Relaxed crystal structures

Hg8Zn3VSe12 (P1), relaxed in r2SCAN+rVV10:
{"group": "P1", "cell": {"a": 9.465, "b": 7.353, "c": 9.452, "alpha": 97.88, "beta": 95.53, "gamma": 81.98}, "sites": [["Hg", "1a", 0.0848, 0.9987, 0.0846], ["Hg", "1a", 0.6543, 0.2524, 0.1664], ["Hg", "1a", 0.4988, 0.7582, 0.0011], ["Hg", "1a", 0.2387, 0.5097, 0.2391], ["Hg", "1a", 0.5764, 0.5018, 0.5772], ["Hg", "1a", 0.1572, 0.7518, 0.6608], ["Hg", "1a", -0.0006, 0.2578, 0.5033], ["Hg", "1a", 0.7284, -0.0033, 0.7308], ["V", "1a", 0.9094, 0.4834, 0.9217], ["Zn", "1a", 0.3222, 0.2545, 0.8259], ["Zn", "1a", 0.4118, 1.0046, 0.4157], ["Zn", "1a", 0.8229, 0.7554, 0.3255], ["Se", "1a", 0.5993, 0.938, 0.2457], ["Se", "1a", 0.4904, 0.192, 0.6371], ["Se", "1a", 0.7021, 0.6731, 0.8156], ["Se", "1a", 0.4246, 0.4321, 0.0391], ["Se", "1a", 0.2722, 0.9578, 0.886], ["Se", "1a", 0.847, 0.1849, 0.9674], ["Se", "1a", 0.0981, 0.442, 0.749], ["Se", "1a", 0.9921, 0.6885, 0.1355], ["Se", "1a", 0.1986, 0.1857, 0.3165], ["Se", "1a", 0.9236, 0.9321, 0.5396], ["Se", "1a", 0.7725, 0.4591, 0.3868], ["Se", "1a", 0.3507, 0.7095, 0.4672]]}

AgHg8Zn3Se12 (P1), relaxed in r2SCAN+rVV10:
{"group": "P1", "cell": {"a": 9.506, "b": 7.304, "c": 9.473, "alpha": 97.6, "beta": 95.79, "gamma": 82.36}, "sites": [["Hg", "1a", 0.0848, 0.9987, 0.0846], ["Hg", "1a", 0.6685, 0.2459, 0.1632], ["Hg", "1a", 0.5023, 0.7605, -0.0015], ["Hg", "1a", 0.2486, 0.5081, 0.2381], ["Hg", "1a", 0.5868, 0.5058, 0.5794], ["Hg", "1a", 0.1715, 0.7541, 0.6587], ["Hg", "1a", 0.0145, 0.2575, 0.5003], ["Hg", "1a", 0.7452, -0.0001, 0.743], ["Ag", "1a", 0.9301, 0.499, 0.9162], ["Zn", "1a", 0.3383, 0.2531, 0.8227], ["Zn", "1a", 0.4259, 1.0044, 0.4158], ["Zn", "1a", 0.8338, 0.7546, 0.3335], ["Se", "1a", 0.61, 0.9324, 0.2459], ["Se", "1a", 0.5079, 0.1875, 0.6373], ["Se", "1a", 0.6984, 0.6803, 0.8152], ["Se", "1a", 0.4351, 0.4291, 0.0417], ["Se", "1a", 0.2751, 0.9621, 0.8889], ["Se", "1a", 0.8573, 0.192, 0.972], ["Se", "1a", 0.1226, 0.4366, 0.7365], ["Se", "1a", 1.0057, 0.6928, 0.1529], ["Se", "1a", 0.2118, 0.1801, 0.3134], ["Se", "1a", 0.9335, 0.935, 0.5467], ["Se", "1a", 0.7818, 0.4538, 0.3895], ["Se", "1a", 0.3624, 0.7086, 0.4663]]}

Hg8Zn3RhSe12 (P1), relaxed in r2SCAN+rVV10:
{"group": "P1", "cell": {"a": 9.455, "b": 7.308, "c": 9.449, "alpha": 97.78, "beta": 95.49, "gamma": 82.28}, "sites": [["Hg", "1a", 0.0848, 0.9987, 0.0846], ["Hg", "1a", 0.666, 0.2445, 0.1648], ["Hg", "1a", 0.5031, 0.7551, -0.0009], ["Hg", "1a", 0.2477, 0.5093, 0.2401], ["Hg", "1a", 0.5867, 0.504, 0.5817], ["Hg", "1a", 0.1639, 0.7481, 0.6608], ["Hg", "1a", 0.0117, 0.2547, 0.5023], ["Hg", "1a", 0.7423, 0.0029, 0.741], ["Rh", "1a", 0.9223, 0.4965, 0.9195], ["Zn", "1a", 0.3319, 0.25, 0.8263], ["Zn", "1a", 0.422, 1.0028, 0.4174], ["Zn", "1a", 0.8302, 0.7501, 0.329], ["Se", "1a", 0.6074, 0.9312, 0.2457], ["Se", "1a", 0.5017, 0.1889, 0.6391], ["Se", "1a", 0.7089, 0.6759, 0.8187], ["Se", "1a", 0.4337, 0.4263, 0.0411], ["Se", "1a", 0.276, 0.9551, 0.8878], ["Se", "1a", 0.8585, 0.2013, 0.9698], ["Se", "1a", 0.109, 0.4353, 0.7474], ["Se", "1a", 1.0011, 0.6853, 0.1412], ["Se", "1a", 0.209, 0.1806, 0.315], ["Se", "1a", 0.9308, 0.9302, 0.5421], ["Se", "1a", 0.7807, 0.452, 0.389], ["Se", "1a", 0.3596, 0.7069, 0.47]]}

CuHg8Zn3Se12 (P1), relaxed in r2SCAN+rVV10:
{"group": "P1", "cell": {"a": 9.438, "b": 7.249, "c": 9.409, "alpha": 97.72, "beta": 95.53, "gamma": 82.21}, "sites": [["Hg", "1a", 0.0848, 0.9987, 0.0846], ["Hg", "1a", 0.6762, 0.2444, 0.1612], ["Hg", "1a", 0.5114, 0.7551, -0.0036], ["Hg", "1a", 0.2486, 0.5117, 0.2393], ["Hg", "1a", 0.5932, 0.5068, 0.5852], ["Hg", "1a", 0.1688, 0.7475, 0.6635], ["Hg", "1a", 0.0188, 0.2588, 0.5085], ["Hg", "1a", 0.7498, 0.0035, 0.7461], ["Cu", "1a", 0.9286, 0.5016, 0.9192], ["Zn", "1a", 0.3359, 0.2533, 0.8267], ["Zn", "1a", 0.4273, 1.0032, 0.4178], ["Zn", "1a", 0.8368, 0.7502, 0.3277], ["Se", "1a", 0.6128, 0.9332, 0.2457], ["Se", "1a", 0.508, 0.1882, 0.6409], ["Se", "1a", 0.7187, 0.6735, 0.821], ["Se", "1a", 0.4387, 0.4276, 0.0436], ["Se", "1a", 0.2806, 0.9565, 0.8905], ["Se", "1a", 0.8661, 0.2123, 0.9679], ["Se", "1a", 0.1115, 0.438, 0.7534], ["Se", "1a", 1.003, 0.6824, 0.1371], ["Se", "1a", 0.2122, 0.18, 0.3156], ["Se", "1a", 0.9358, 0.9307, 0.5431], ["Se", "1a", 0.786, 0.4518, 0.3905], ["Se", "1a", 0.3642, 0.7057, 0.471]]}

Hg8Zn3MnSe12 (P1), relaxed in r2SCAN+rVV10:
{"group": "P1", "cell": {"a": 9.477, "b": 7.311, "c": 9.473, "alpha": 97.63, "beta": 95.61, "gamma": 82.39}, "sites": [["Hg", "1a", 0.0848, 0.9987, 0.0846], ["Hg", "1a", 0.6634, 0.2493, 0.1673], ["Hg", "1a", 0.5039, 0.7562, 0.0072], ["Hg", "1a", 0.2445, 0.5032, 0.2415], ["Hg", "1a", 0.5826, 0.4989, 0.5823], ["Hg", "1a", 0.1678, 0.7499, 0.6633], ["Hg", "1a", 0.0073, 0.252, 0.5022], ["Hg", "1a", 0.7421, 0.0019, 0.7425], ["Mn", "1a", 0.9213, 0.499, 0.9193], ["Zn", "1a", 0.3314, 0.2493, 0.8278], ["Zn", "1a", 0.4207, 1.0001, 0.4197], ["Zn", "1a", 0.8295, 0.7518, 0.3334], ["Se", "1a", 0.6072, 0.9342, 0.2504], ["Se", "1a", 0.5008, 0.1846, 0.6415], ["Se", "1a", 0.6994, 0.6778, 0.8179], ["Se", "1a", 0.4306, 0.4267, 0.0435], ["Se", "1a", 0.2767, 0.9543, 0.8914], ["Se", "1a", 0.8552, 0.1966, 0.9735], ["Se", "1a", 0.1116, 0.4335, 0.7445], ["Se", "1a", 1.0004, 0.6883, 0.1484], ["Se", "1a", 0.2067, 0.1768, 0.3179], ["Se", "1a", 0.9308, 0.9282, 0.5472], ["Se", "1a", 0.778, 0.4531, 0.3925], ["Se", "1a", 0.3579, 0.7035, 0.4695]]}

Hg8Zn3NiSe12 (P1), relaxed in r2SCAN+rVV10:
{"group": "P1", "cell": {"a": 9.386, "b": 7.244, "c": 9.479, "alpha": 97.25, "beta": 96.08, "gamma": 82.7}, "sites": [["Hg", "1a", 0.0848, 0.9987, 0.0846], ["Hg", "1a", 0.6698, 0.2533, 0.1666], ["Hg", "1a", 0.5149, 0.7542, 0.0107], ["Hg", "1a", 0.2463, 0.5125, 0.246], ["Hg", "1a", 0.5959, 0.5026, 0.601], ["Hg", "1a", 0.1714, 0.7423, 0.6675], ["Hg", "1a", 0.0118, 0.2501, 0.4987], ["Hg", "1a", 0.7539, 0.0095, 0.7562], ["Ni", "1a", 0.9406, 0.51, 0.9267], ["Zn", "1a", 0.3308, 0.2475, 0.8321], ["Zn", "1a", 0.425, 1.0025, 0.4272], ["Zn", "1a", 0.8296, 0.7542, 0.3402], ["Se", "1a", 0.6092, 0.94, 0.2554], ["Se", "1a", 0.5055, 0.1842, 0.6511], ["Se", "1a", 0.7215, 0.6763, 0.8349], ["Se", "1a", 0.4302, 0.4281, 0.0471], ["Se", "1a", 0.2809, 0.9484, 0.8961], ["Se", "1a", 0.8641, 0.2254, 0.9783], ["Se", "1a", 0.1061, 0.4275, 0.7486], ["Se", "1a", 0.9951, 0.6883, 0.1501], ["Se", "1a", 0.211, 0.1771, 0.3189], ["Se", "1a", 0.9343, 0.928, 0.5533], ["Se", "1a", 0.7779, 0.4542, 0.3987], ["Se", "1a", 0.3655, 0.7008, 0.4783]]}

Hg8Zn3CoSe12 (P1), relaxed in r2SCAN+rVV10:
{"group": "P1", "cell": {"a": 9.434, "b": 7.274, "c": 9.432, "alpha": 97.75, "beta": 95.47, "gamma": 82.24}, "sites": [["Hg", "1a", 0.0848, 0.9987, 0.0846], ["Hg", "1a", 0.6692, 0.2482, 0.1653], ["Hg", "1a", 0.5094, 0.7532, 0.0052], ["Hg", "1a", 0.2442, 0.5063, 0.2421], ["Hg", "1a", 0.5869, 0.501, 0.5857], ["Hg", "1a", 0.1657, 0.7479, 0.666], ["Hg", "1a", 0.0108, 0.2558, 0.5089], ["Hg", "1a", 0.7457, 0.0045, 0.7446], ["Co", "1a", 0.9218, 0.5013, 0.9207], ["Zn", "1a", 0.3307, 0.2505, 0.8305], ["Zn", "1a", 0.4217, 1.0008, 0.4208], ["Zn", "1a", 0.8311, 0.75, 0.3297], ["Se", "1a", 0.6087, 0.9354, 0.2499], ["Se", "1a", 0.5015, 0.1861, 0.6436], ["Se", "1a", 0.7117, 0.6749, 0.8211], ["Se", "1a", 0.4332, 0.4266, 0.0452], ["Se", "1a", 0.28, 0.9525, 0.8923], ["Se", "1a", 0.8611, 0.2095, 0.9706], ["Se", "1a", 0.1064, 0.4365, 0.7546], ["Se", "1a", 0.9992, 0.6834, 0.1394], ["Se", "1a", 0.2068, 0.1778, 0.3191], ["Se", "1a", 0.9322, 0.9277, 0.5444], ["Se", "1a", 0.7808, 0.4526, 0.3928], ["Se", "1a", 0.3591, 0.7032, 0.4723]]}

Hg8Zn3FeSe12 (P1), relaxed in r2SCAN+rVV10:
{"group": "P1", "cell": {"a": 9.44, "b": 7.305, "c": 9.438, "alpha": 97.52, "beta": 95.57, "gamma": 82.5}, "sites": [["Hg", "1a", 0.0848, 0.9987, 0.0846], ["Hg", "1a", 0.6672, 0.2505, 0.1672], ["Hg", "1a", 0.5088, 0.7547, 0.0041], ["Hg", "1a", 0.2469, 0.5042, 0.2411], ["Hg", "1a", 0.5856, 0.4988, 0.5821], ["Hg", "1a", 0.1661, 0.7507, 0.665], ["Hg", "1a", 0.0117, 0.2541, 0.5066], ["Hg", "1a", 0.7448, 0.0028, 0.7443], ["Fe", "1a", 0.9227, 0.4997, 0.9203], ["Zn", "1a", 0.3319, 0.249, 0.8285], ["Zn", "1a", 0.4224, 1.0007, 0.4195], ["Zn", "1a", 0.8314, 0.7514, 0.3304], ["Se", "1a", 0.6092, 0.935, 0.2489], ["Se", "1a", 0.5023, 0.1853, 0.642], ["Se", "1a", 0.7089, 0.6752, 0.8192], ["Se", "1a", 0.4337, 0.4267, 0.0431], ["Se", "1a", 0.2794, 0.953, 0.8919], ["Se", "1a", 0.8599, 0.2046, 0.9709], ["Se", "1a", 0.1095, 0.4347, 0.751], ["Se", "1a", 1.0004, 0.6851, 0.1423], ["Se", "1a", 0.2079, 0.1777, 0.3179], ["Se", "1a", 0.9319, 0.9285, 0.5448], ["Se", "1a", 0.7817, 0.4534, 0.3926], ["Se", "1a", 0.359, 0.7039, 0.4711]]}
